Relaxed structures from a DFT study of the gas-phase protolysis Ir(MeCp)(chd) + N2H4 → Ir(NH2NH)(chd) + MeCpH; MeCpH: 1-methylcyclopentadiene, chd: 1,3-cyclohexadiene

They can include metastable forms and fragments. Learned potentials proposed many of the starting structures.

The products' complex (12 C, 19 H, 1 Ir and 2 N atoms, singlet), relaxed in ωB97X-D3(BJ):
34
pbc="F F F"
Ir 0.308 0.483 0.111
C -3.028 -3.076 0.27
H -3.872 -2.764 0.903
H -2.348 -3.699 0.876
H -3.421 -3.727 -0.529
C -2.309 -1.896 -0.316
C -1.096 -2.049 -1.212
H -1.377 -2.566 -2.149
C -0.672 -0.617 -1.494
H -0.181 -0.387 -2.442
C -1.621 0.26 -0.888
H -1.929 1.223 -1.301
C -2.598 -0.587 -0.158
H -3.426 -0.191 0.437
C 0.561 2.359 -0.817
H -0.19 2.767 -1.5
C 0.46 2.539 0.599
H -0.344 3.12 1.056
C 1.466 1.784 1.33
H 1.332 1.761 2.421
C 2.922 1.847 0.875
H 3.498 1.079 1.415
H 3.366 2.818 1.158
C 3.012 1.617 -0.645
H 3.587 0.703 -0.864
H 3.544 2.448 -1.141
C 1.617 1.467 -1.239
H 1.596 1.182 -2.298
N -0.184 -0.795 1.663
H 0.013 -0.532 2.622
H -1.026 -1.357 1.575
N 0.907 -1.359 0.921
H 1.736 -1.21 1.492
H -0.303 -2.646 -0.73
